Relaxed structures from a DFT study of Sb on Ge's site at the coherent twin boundary on (111) in Ge (Fd-3m)

They can include metastable forms, forms that only their symmetry keeps from distorting, and reference structures, such as a clean host or a free molecule. Many lattices were held, and may come from another functional. Learned potentials proposed many of the starting structures, and made any amorphous part.

A periodic cell with the fault and a point defect at one site (239 Ge and 1 Sb atoms, charge +1), relaxed in r2SCAN:
240
Lattice="12.0491 -6.9566 0 0 13.9131 0 0 0 32.8123" pbc="T T T"
Ge 10.026 -3.469 2.425
Ge 4.028 -0.006 2.433
Ge 8.035 0.002 2.436
Ge 12.048 0 2.436
Ge 2.009 3.49 2.433
Ge 6.042 3.488 2.425
Ge 10.044 3.476 2.436
Ge 4.02 6.957 2.436
Ge 8.033 6.959 2.436
Ge 12.04 6.951 2.433
Ge 2.009 10.417 2.425
Ge 6.024 10.433 2.436
Ge 12.041 -4.631 3.215
Ge 4.028 2.325 3.215
Ge 2.01 12.743 3.215
Ge 8.031 -4.638 3.257
Ge 6.033 -1.162 3.255
Ge 10.041 -1.156 3.257
Ge 8.038 2.319 3.257
Ge 2.01 5.805 3.255
Ge 6.028 5.801 3.257
Ge 10.036 5.794 3.255
Ge 0 9.273 3.257
Ge 4.02 9.273 3.257
Ge 11.907 -4.555 5.662
Ge 6.03 -1.162 5.709
Ge 10.025 -1.148 5.713
Ge 8.053 2.327 5.713
Ge 12.047 2.298 5.713
Ge 4.16 2.402 5.662
Ge 2.009 5.803 5.709
Ge 6.042 5.81 5.713
Ge 10.037 5.794 5.709
Ge 4.02 9.255 5.713
Ge 8.014 9.284 5.713
Ge 2.01 12.588 5.663
Sb 2.009 1.16 6.548
Ge 8.036 4.639 6.55
Ge 8.033 -2.318 6.55
Ge 12.04 -2.274 6.557
Ge 6.07 1.148 6.557
Ge 10.042 1.159 6.55
Ge 12.018 4.606 6.557
Ge 4.029 4.683 6.557
Ge 2.01 8.115 6.55
Ge 6.026 8.117 6.551
Ge 9.999 8.104 6.556
Ge 4.051 11.564 6.557
Ge 4.026 -2.325 9.035
Ge 8.034 -2.318 9.028
Ge 6.036 1.157 9.034
Ge 10.042 1.16 9.029
Ge -0.001 4.649 9.035
Ge 4.02 4.649 9.034
Ge 8.034 4.638 9.028
Ge 12.042 4.631 9.034
Ge 2.01 8.117 9.028
Ge 6.026 8.117 9.029
Ge 10.032 8.113 9.034
Ge 2.009 1.16 9.203
Ge 8.028 -4.634 9.857
Ge 12.014 -4.617 9.878
Ge 6.028 -1.161 9.858
Ge 10.036 -1.157 9.857
Ge 4.052 2.34 9.878
Ge 8.039 2.322 9.857
Ge 2.009 5.801 9.858
Ge 6.031 5.8 9.857
Ge 10.038 5.795 9.858
Ge 0.001 9.269 9.857
Ge 4.016 9.269 9.857
Ge 2.008 12.713 9.878
Ge 8.032 -4.637 12.313
Ge 12.042 -4.633 12.333
Ge 6.027 -1.16 12.314
Ge 10.04 -1.158 12.313
Ge 4.025 2.324 12.333
Ge 8.036 2.32 12.313
Ge 2.009 5.799 12.314
Ge 6.027 5.799 12.313
Ge 10.04 5.797 12.313
Ge 0.001 9.274 12.312
Ge 4.018 9.274 12.313
Ge 2.009 12.745 12.332
Ge 6.023 -3.479 13.13
Ge 10.032 -3.473 13.138
Ge 4.019 -0.001 13.133
Ge 8.033 0.002 13.13
Ge 2.009 3.481 13.133
Ge 6.034 3.484 13.138
Ge 10.043 3.478 13.13
Ge -0.001 6.956 13.13
Ge 4.018 6.956 13.13
Ge 8.033 6.958 13.13
Ge 12.046 6.955 13.133
Ge 2.008 10.425 13.138
Ge 6.024 -3.479 15.587
Ge 10.037 -3.476 15.593
Ge -0.001 0 15.59
Ge 4.017 -0.001 15.59
Ge 8.032 0.001 15.588
Ge 2.008 3.479 15.59
Ge 6.028 3.48 15.594
Ge 10.042 3.478 15.587
Ge -0.001 6.956 15.587
Ge 4.017 6.956 15.588
Ge 8.033 6.957 15.587
Ge 2.008 10.431 15.593
Ge 10.04 -5.797 16.405
Ge 8.029 -2.317 16.406
Ge 12.047 -2.319 16.405
Ge 2.008 1.159 16.404
Ge 6.024 1.16 16.405
Ge 10.04 1.159 16.404
Ge 4.016 4.637 16.405
Ge 8.035 4.639 16.406
Ge 2.008 8.112 16.406
Ge 6.024 8.115 16.404
Ge 0 11.593 16.405
Ge 4.015 11.593 16.405
Ge 10.04 -5.797 18.862
Ge 8.03 -2.318 18.863
Ge 12.048 -2.319 18.862
Ge 2.007 1.159 18.862
Ge 6.024 1.159 18.862
Ge 10.04 1.159 18.861
Ge 4.016 4.638 18.862
Ge 8.033 4.638 18.863
Ge 2.007 8.114 18.863
Ge 6.024 8.116 18.861
Ge -0.001 11.593 18.862
Ge 4.015 11.593 18.862
Ge 12.047 -4.638 19.676
Ge 6.022 -1.159 19.678
Ge 10.038 -1.16 19.676
Ge 4.015 2.318 19.676
Ge 8.032 2.319 19.676
Ge 12.048 2.317 19.676
Ge 2.007 5.795 19.678
Ge 6.024 5.797 19.676
Ge 10.041 5.797 19.677
Ge 4.015 9.274 19.676
Ge 8.031 9.275 19.676
Ge 2.007 12.753 19.676
Ge 8.032 -4.638 22.131
Ge 2.008 -1.16 22.131
Ge 6.023 -1.159 22.132
Ge 10.04 -1.159 22.131
Ge -0.001 2.319 22.131
Ge 4.016 2.319 22.131
Ge 8.033 2.319 22.131
Ge 2.008 5.797 22.132
Ge 6.024 5.797 22.131
Ge 10.041 5.797 22.131
Ge -0.001 9.275 22.131
Ge 4.016 9.275 22.131
Ge 10.039 -3.479 22.95
Ge -0.001 0 22.949
Ge 4.014 0 22.949
Ge 8.031 0 22.95
Ge 12.047 -0.001 22.949
Ge 2.006 3.477 22.949
Ge 6.023 3.478 22.949
Ge 10.04 3.478 22.95
Ge 4.015 6.955 22.95
Ge 8.032 6.956 22.949
Ge 2.007 10.434 22.95
Ge 6.023 10.434 22.949
Ge 10.039 -3.478 25.427
Ge 0 0 25.426
Ge 4.015 0 25.427
Ge 8.031 0 25.427
Ge 12.048 -0.001 25.427
Ge 2.007 3.477 25.427
Ge 6.024 3.478 25.427
Ge 10.04 3.478 25.427
Ge 4.016 6.956 25.427
Ge 8.032 6.957 25.427
Ge 2.007 10.434 25.427
Ge 6.023 10.434 25.427
Ge 8.032 -4.637 26.246
Ge 2.008 -1.16 26.246
Ge 6.024 -1.159 26.245
Ge 10.04 -1.159 26.246
Ge -0.001 2.319 26.246
Ge 4.017 2.319 26.246
Ge 8.033 2.319 26.246
Ge 2.008 5.796 26.245
Ge 6.025 5.797 26.246
Ge 10.041 5.797 26.244
Ge 0 9.275 26.246
Ge 4.016 9.275 26.246
Ge 8.032 -4.638 28.701
Ge 2.008 -1.16 28.701
Ge 6.023 -1.159 28.698
Ge 10.04 -1.16 28.701
Ge 0 2.318 28.701
Ge 4.016 2.318 28.701
Ge 8.033 2.319 28.701
Ge 2.008 5.795 28.699
Ge 6.025 5.797 28.701
Ge 10.042 5.797 28.698
Ge 0 9.274 28.701
Ge 4.016 9.274 28.701
Ge 10.041 -5.797 29.514
Ge 4.017 -2.319 29.515
Ge 8.031 -2.318 29.513
Ge 2.008 1.159 29.515
Ge 6.025 1.159 29.515
Ge 10.041 1.159 29.516
Ge 0 4.638 29.515
Ge 4.017 4.638 29.515
Ge 8.035 4.639 29.513
Ge 2.008 8.114 29.513
Ge 6.025 8.116 29.516
Ge 0 11.594 29.514
Ge 10.04 -5.797 31.972
Ge 8.029 -2.316 31.97
Ge 2.009 1.159 31.973
Ge 6.027 1.16 31.972
Ge 10.042 1.159 31.973
Ge -0.001 4.638 31.972
Ge 4.019 4.639 31.972
Ge 8.039 4.641 31.97
Ge 2.009 8.11 31.97
Ge 6.025 8.116 31.973
Ge 0.001 11.592 31.972
Ge 4.017 11.592 31.972
Ge 6.025 -3.479 32.79
Ge 10.037 -3.475 32.781
Ge 0.001 0 32.786
Ge 4.019 0 32.787
Ge 8.034 0.001 32.791
Ge 2.01 3.479 32.786
Ge 6.031 3.481 32.781
Ge 10.043 3.478 32.79
Ge 0 6.956 32.79
Ge 4.019 6.957 32.79
Ge 8.034 6.958 32.79
Ge 2.01 10.429 32.781

A periodic cell with the fault and a point defect at one site (239 Ge and 1 Sb atoms, charge +1), relaxed in r2SCAN:
240
Lattice="12.0491 -6.9566 0 0 13.9131 0 0 0 32.8123" pbc="T T T"
Ge 10.038 -3.476 2.437
Ge 4.018 -0.041 2.413
Ge 8.041 -0.003 2.435
Ge 12.046 0.003 2.437
Ge 1.973 3.5 2.413
Ge 6.062 3.5 2.414
Ge 10.046 3.481 2.437
Ge 4.018 6.966 2.435
Ge 8.038 6.96 2.437
Ge 12.043 6.953 2.435
Ge 2.009 10.431 2.437
Ge 6.026 10.431 2.437
Ge 4.018 2.32 3.083
Ge 8.035 -4.637 3.26
Ge 12.042 -4.644 3.254
Ge 6.037 -1.163 3.254
Ge 10.046 -1.161 3.263
Ge 8.044 2.313 3.255
Ge 2.011 5.81 3.254
Ge 6.025 5.81 3.255
Ge 10.039 5.796 3.263
Ge 0.002 9.276 3.26
Ge 4.018 9.281 3.263
Ge 1.999 12.75 3.254
Ge 8.034 -4.637 5.715
Ge 12.008 -4.622 5.709
Ge 6.035 -1.203 5.71
Ge 10.041 -1.159 5.718
Sb 4.018 2.32 5.717
Ge 8.077 2.334 5.71
Ge 1.976 5.827 5.71
Ge 6.06 5.828 5.71
Ge 10.043 5.798 5.718
Ge 0.002 9.276 5.715
Ge 4.018 9.275 5.718
Ge 2.001 12.71 5.709
Ge 8.049 -2.33 6.554
Ge 12.045 -2.314 6.559
Ge 1.87 1.08 6.604
Ge 6.168 1.079 6.605
Ge 10.061 1.154 6.554
Ge 8.041 4.642 6.56
Ge 12.038 4.626 6.553
Ge 4.019 4.802 6.604
Ge 2.007 8.135 6.554
Ge 6.031 8.135 6.554
Ge 10.026 8.111 6.553
Ge 4.019 11.588 6.559
Ge 4.019 -2.32 9.036
Ge 8.038 -2.322 9.032
Ge 10.048 1.158 9.033
Ge 0.001 4.639 9.037
Ge 8.036 4.639 9.037
Ge 12.048 4.635 9.032
Ge 2.009 8.121 9.032
Ge 6.028 8.121 9.033
Ge 10.038 8.115 9.032
Ge 1.995 1.152 9.073
Ge 6.041 1.152 9.074
Ge 4.019 4.655 9.074
Ge 4.017 2.319 9.85
Ge 8.034 -4.638 9.859
Ge 12.036 -4.633 9.867
Ge 6.029 -1.174 9.867
Ge 10.041 -1.159 9.858
Ge 8.049 2.324 9.867
Ge 1.998 5.807 9.867
Ge 6.038 5.807 9.867
Ge 10.043 5.797 9.858
Ge 0.001 9.275 9.859
Ge 4.018 9.274 9.858
Ge 2.007 12.739 9.867
Ge 8.034 -4.638 12.314
Ge 12.046 -4.637 12.32
Ge 6.027 -1.164 12.32
Ge 10.042 -1.159 12.314
Ge 4.018 2.319 12.311
Ge 8.039 2.32 12.32
Ge 2.007 5.801 12.32
Ge 6.029 5.801 12.321
Ge 10.043 5.797 12.313
Ge 0.002 9.276 12.314
Ge 4.018 9.275 12.314
Ge 2.008 12.75 12.32
Ge 10.039 -3.477 13.133
Ge 0 -0.001 13.131
Ge 4.017 -0.002 13.127
Ge 8.034 -0.001 13.131
Ge 12.047 0.002 13.133
Ge 2.008 3.479 13.127
Ge 6.027 3.479 13.128
Ge 10.045 3.48 13.133
Ge 4.017 6.957 13.131
Ge 8.037 6.958 13.133
Ge 2.009 10.431 13.133
Ge 6.026 10.43 13.133
Ge 10.04 -3.478 15.589
Ge 0 0 15.588
Ge 4.017 0.001 15.586
Ge 8.033 0 15.588
Ge 2.009 3.478 15.586
Ge 6.024 3.478 15.586
Ge 10.042 3.479 15.589
Ge -0.001 6.957 15.589
Ge 4.017 6.956 15.589
Ge 8.034 6.957 15.59
Ge 2.009 10.433 15.589
Ge 6.025 10.433 15.59
Ge 10.041 -5.797 16.405
Ge 4.016 -2.319 16.402
Ge 8.031 -2.319 16.405
Ge 2.008 1.159 16.402
Ge 6.024 1.159 16.402
Ge 10.04 1.159 16.405
Ge 0 4.637 16.402
Ge 4.016 4.637 16.402
Ge 8.032 4.637 16.402
Ge 2.008 8.114 16.405
Ge 6.024 8.114 16.405
Ge 0.001 11.594 16.405
Ge 10.04 -5.797 18.861
Ge 4.015 -2.319 18.86
Ge 8.031 -2.319 18.862
Ge 2.007 1.159 18.86
Ge 6.023 1.159 18.86
Ge 10.04 1.159 18.862
Ge -0.001 4.637 18.86
Ge 4.015 4.637 18.86
Ge 8.032 4.637 18.86
Ge 2.007 8.115 18.862
Ge 6.024 8.115 18.862
Ge -0.001 11.594 18.861
Ge 2.007 -1.16 19.675
Ge 6.022 -1.16 19.675
Ge 10.039 -1.16 19.675
Ge -0.001 2.318 19.675
Ge 4.015 2.318 19.674
Ge 8.031 2.318 19.675
Ge 12.047 2.318 19.676
Ge 2.006 5.796 19.675
Ge 6.023 5.796 19.675
Ge 10.039 5.796 19.675
Ge 4.015 9.275 19.675
Ge 8.031 9.275 19.676
Ge 8.032 -4.638 22.13
Ge 12.047 -4.637 22.129
Ge 2.007 -1.16 22.129
Ge 6.023 -1.16 22.129
Ge 10.039 -1.159 22.13
Ge 4.015 2.319 22.129
Ge 8.032 2.319 22.129
Ge 12.048 2.319 22.13
Ge 2.007 5.797 22.129
Ge 6.024 5.797 22.129
Ge 10.04 5.797 22.129
Ge 4.015 9.275 22.13
Ge 12.048 -6.957 22.947
Ge 10.039 -3.479 22.949
Ge 4.014 0 22.948
Ge 8.03 0 22.947
Ge 12.047 -0.001 22.949
Ge 2.006 3.478 22.948
Ge 6.022 3.478 22.948
Ge 10.039 3.478 22.949
Ge 4.014 6.955 22.947
Ge 8.031 6.956 22.949
Ge 2.006 10.434 22.949
Ge 6.022 10.434 22.949
Ge 10.038 -3.478 25.426
Ge -0.001 0.001 25.424
Ge 4.014 0 25.426
Ge 8.029 0.001 25.424
Ge 12.046 0 25.426
Ge 2.006 3.478 25.426
Ge 6.023 3.478 25.425
Ge 10.04 3.479 25.426
Ge 4.014 6.955 25.424
Ge 8.032 6.957 25.426
Ge 2.007 10.434 25.426
Ge 6.022 10.434 25.426
Ge 8.032 -4.637 26.245
Ge 12.047 -4.637 26.244
Ge 2.007 -1.16 26.244
Ge 6.023 -1.159 26.244
Ge 10.038 -1.158 26.243
Ge 4.015 2.319 26.244
Ge 8.032 2.32 26.244
Ge 2.007 5.798 26.244
Ge 6.024 5.798 26.244
Ge 10.042 5.799 26.243
Ge -0.001 9.276 26.245
Ge 4.015 9.273 26.244
Ge 8.031 -4.638 28.7
Ge 12.047 -4.637 28.698
Ge 6.024 -1.16 28.698
Ge 10.037 -1.157 28.697
Ge 4.015 2.319 28.699
Ge 8.032 2.319 28.698
Ge 2.006 5.798 28.698
Ge 6.024 5.798 28.698
Ge 10.043 5.799 28.697
Ge -0.001 9.276 28.7
Ge 4.015 9.272 28.697
Ge 2.007 12.753 28.698
Ge 10.04 -5.796 29.515
Ge 8.032 -2.319 29.515
Ge 12.045 -2.317 29.509
Ge 2.007 1.159 29.512
Ge 6.025 1.159 29.512
Ge 10.04 1.161 29.515
Ge 4.016 4.639 29.512
Ge 8.035 4.64 29.509
Ge 2.007 8.116 29.515
Ge 6.025 8.116 29.515
Ge 0 11.594 29.515
Ge 4.016 11.591 29.508
Ge 10.041 -5.795 31.973
Ge 8.032 -2.319 31.973
Ge 12.041 -2.313 31.964
Ge 2.005 1.158 31.969
Ge 6.028 1.158 31.969
Ge 10.041 1.161 31.973
Ge 4.017 4.642 31.969
Ge 8.042 4.643 31.964
Ge 2.007 8.116 31.973
Ge 6.026 8.116 31.973
Ge 0.001 11.594 31.973
Ge 4.017 11.585 31.964
Ge 12.048 -6.957 32.789
Ge 6.026 -3.479 32.791
Ge 10.041 -3.477 32.791
Ge 4.017 -0.008 32.77
Ge 8.036 0 32.789
Ge 2.002 3.484 32.769
Ge 6.033 3.484 32.77
Ge 10.043 3.48 32.791
Ge 0 6.959 32.791
Ge 4.017 6.96 32.79
Ge 8.034 6.958 32.791
Ge 2.009 10.435 32.791

A periodic cell with the fault and a point defect at one site (239 Ge and 1 Sb atoms, charge +1), relaxed in r2SCAN:
240
Lattice="12.0491 -6.9566 0 0 13.9131 0 0 0 32.8123" pbc="T T T"
Ge 10.024 -3.471 2.439
Ge 4.018 -0.163 2.386
Ge 8.04 -0.004 2.436
Ge 12.034 0.011 2.439
Ge 10.06 3.486 2.439
Ge 1.868 3.56 2.386
Ge 6.167 3.56 2.386
Ge 4.017 6.964 2.435
Ge 8.049 6.969 2.439
Ge 12.044 6.953 2.435
Ge 2.006 10.415 2.439
Ge 6.027 10.415 2.439
Ge 12.008 -4.651 3.279
Ge 8.034 -4.637 3.272
Ge 6.059 -1.189 3.279
Ge 10.042 -1.159 3.273
Sb 4.018 2.319 3.268
Ge 8.077 2.306 3.278
Ge 2 5.841 3.278
Ge 6.035 5.842 3.278
Ge 10.042 5.798 3.273
Ge 0.001 9.275 3.272
Ge 4.017 9.276 3.273
Ge 1.976 12.724 3.278
Ge 8.033 -4.638 5.727
Ge 12.041 -4.63 5.733
Ge 6.023 -1.171 5.733
Ge 10.037 -1.157 5.728
Ge 8.043 2.326 5.733
Ge 1.998 5.801 5.733
Ge 6.036 5.801 5.733
Ge 10.046 5.799 5.727
Ge 0.001 9.275 5.727
Ge 4.017 9.27 5.727
Ge 2.011 12.742 5.733
Ge 4.017 2.319 5.898
Ge 8.037 -2.321 6.556
Ge 12.043 -2.315 6.558
Ge 1.974 1.139 6.577
Ge 6.062 1.139 6.577
Ge 10.046 1.159 6.556
Ge 8.041 4.642 6.558
Ge 12.048 4.635 6.555
Ge 4.018 4.679 6.577
Ge 2.009 8.12 6.556
Ge 6.027 8.12 6.556
Ge 10.038 8.116 6.556
Ge 4.018 11.586 6.558
Ge 10.041 -5.797 9.034
Ge 4.018 -2.32 9.036
Ge 8.035 -2.32 9.034
Ge 10.043 1.16 9.034
Ge 0 4.639 9.036
Ge 8.035 4.638 9.036
Ge 2.009 8.118 9.034
Ge 6.026 8.117 9.034
Ge 0 11.594 9.034
Ge 2.002 1.155 9.053
Ge 6.033 1.155 9.054
Ge 4.018 4.646 9.054
Ge 8.033 -4.638 9.855
Ge 12.043 -4.635 9.86
Ge 6.026 -1.166 9.861
Ge 10.04 -1.159 9.856
Ge 4.016 2.318 9.857
Ge 8.039 2.321 9.861
Ge 2.004 5.801 9.861
Ge 6.03 5.801 9.861
Ge 10.042 5.798 9.855
Ge 0 9.275 9.855
Ge 4.017 9.274 9.856
Ge 2.008 12.747 9.86
Ge 8.034 -4.637 12.311
Ge 6.026 -1.161 12.315
Ge 10.041 -1.159 12.311
Ge -0.001 2.32 12.314
Ge 4.017 2.319 12.313
Ge 8.036 2.32 12.315
Ge 2.007 5.799 12.315
Ge 6.027 5.799 12.315
Ge 10.042 5.798 12.311
Ge 0.001 9.276 12.31
Ge 4.017 9.275 12.311
Ge 2.009 12.752 12.314
Ge 10.04 -3.478 13.128
Ge 0 0 13.127
Ge 4.017 -0.001 13.126
Ge 8.033 0 13.127
Ge 12.048 0.001 13.128
Ge 2.008 3.479 13.126
Ge 6.026 3.479 13.127
Ge 10.043 3.479 13.128
Ge 4.017 6.957 13.127
Ge 8.035 6.957 13.128
Ge 2.008 10.433 13.128
Ge 6.025 10.432 13.128
Ge 6.025 -3.479 15.585
Ge 10.04 -3.478 15.585
Ge 0 0 15.584
Ge 4.017 0 15.584
Ge 8.033 0 15.585
Ge 2.008 3.479 15.583
Ge 6.025 3.478 15.584
Ge 10.042 3.479 15.585
Ge 0 6.958 15.585
Ge 4.017 6.957 15.584
Ge 8.034 6.957 15.585
Ge 2.008 10.434 15.585
Ge 10.041 -5.797 16.4
Ge 4.016 -2.319 16.399
Ge 8.032 -2.319 16.401
Ge 2.008 1.159 16.399
Ge 6.024 1.159 16.399
Ge 10.04 1.16 16.401
Ge -0.001 4.638 16.399
Ge 4.016 4.637 16.399
Ge 8.033 4.638 16.399
Ge 2.008 8.115 16.4
Ge 6.024 8.115 16.4
Ge 0 11.594 16.4
Ge 10.041 -5.797 18.857
Ge 4.016 -2.319 18.856
Ge 8.032 -2.319 18.858
Ge 2.008 1.16 18.856
Ge 6.024 1.16 18.857
Ge 10.041 1.16 18.858
Ge 0 4.638 18.856
Ge 4.016 4.638 18.857
Ge 8.033 4.638 18.856
Ge 2.008 8.116 18.858
Ge 6.025 8.116 18.857
Ge 0 11.594 18.857
Ge 8.032 -4.638 19.672
Ge 2.008 -1.16 19.671
Ge 6.023 -1.16 19.671
Ge 10.04 -1.16 19.672
Ge 0 2.319 19.671
Ge 4.015 2.319 19.671
Ge 8.032 2.319 19.671
Ge 2.007 5.796 19.671
Ge 6.024 5.796 19.671
Ge 10.04 5.797 19.671
Ge -0.001 9.275 19.672
Ge 4.016 9.275 19.672
Ge 8.033 -4.637 22.126
Ge 2.009 -1.16 22.126
Ge 6.024 -1.159 22.126
Ge 10.041 -1.159 22.126
Ge 0 2.32 22.126
Ge 4.016 2.319 22.126
Ge 8.033 2.32 22.126
Ge 2.008 5.797 22.126
Ge 6.025 5.797 22.126
Ge 10.041 5.798 22.126
Ge 0 9.276 22.126
Ge 4.016 9.275 22.126
Ge 6.024 -3.479 22.945
Ge 10.04 -3.478 22.945
Ge 0 0 22.943
Ge 4.015 0 22.945
Ge 8.031 0 22.943
Ge 2.007 3.478 22.945
Ge 6.024 3.478 22.945
Ge 10.04 3.478 22.945
Ge -0.001 6.957 22.945
Ge 4.015 6.955 22.943
Ge 8.032 6.956 22.945
Ge 2.008 10.435 22.945
Ge 10.039 -3.478 25.423
Ge 0.001 0.001 25.42
Ge 4.016 -0.001 25.423
Ge 8.031 0.001 25.42
Ge 12.047 0 25.423
Ge 2.007 3.478 25.423
Ge 6.024 3.478 25.423
Ge 10.041 3.479 25.423
Ge 4.015 6.955 25.42
Ge 8.033 6.957 25.423
Ge 2.008 10.434 25.423
Ge 6.023 10.434 25.423
Ge 8.033 -4.637 26.242
Ge 2.008 -1.159 26.241
Ge 6.025 -1.159 26.241
Ge 10.039 -1.158 26.24
Ge -0.001 2.319 26.241
Ge 4.016 2.319 26.241
Ge 8.033 2.319 26.241
Ge 2.008 5.798 26.241
Ge 6.025 5.798 26.241
Ge 10.043 5.799 26.239
Ge 0 9.276 26.242
Ge 4.016 9.273 26.24
Ge 8.032 -4.638 28.696
Ge 12.046 -4.638 28.695
Ge 6.024 -1.162 28.695
Ge 10.035 -1.157 28.693
Ge 4.016 2.318 28.696
Ge 8.034 2.319 28.695
Ge 2.006 5.798 28.695
Ge 6.025 5.798 28.695
Ge 10.045 5.799 28.693
Ge -0.001 9.275 28.697
Ge 4.016 9.269 28.693
Ge 2.007 12.751 28.695
Ge 10.04 -5.796 29.513
Ge 8.032 -2.32 29.513
Ge 12.044 -2.316 29.503
Ge 2.007 1.159 29.509
Ge 6.025 1.159 29.509
Ge 10.041 1.16 29.513
Ge 4.016 4.638 29.508
Ge 8.037 4.64 29.503
Ge 2.007 8.116 29.513
Ge 6.025 8.116 29.513
Ge 0 11.594 29.513
Ge 4.016 11.589 29.503
Ge 10.039 -5.795 31.971
Ge 8.032 -2.321 31.971
Ge 12.033 -2.31 31.959
Ge 1.998 1.153 31.968
Ge 6.035 1.153 31.967
Ge 10.042 1.161 31.971
Ge 4.016 4.649 31.967
Ge 8.049 4.647 31.959
Ge 2.006 8.116 31.971
Ge 6.027 8.116 31.971
Ge 0.001 11.592 31.971
Ge 4.016 11.575 31.959
Ge 6.028 -3.481 32.793
Ge 10.038 -3.479 32.793
Ge 4.017 -0.012 32.75
Ge 8.04 -0.004 32.791
Ge 1.999 3.484 32.75
Ge 6.035 3.484 32.75
Ge 10.045 3.478 32.793
Ge 0 6.96 32.793
Ge 4.017 6.964 32.791
Ge 8.034 6.96 32.793
Ge 12.043 6.953 32.791
Ge 2.007 10.432 32.793
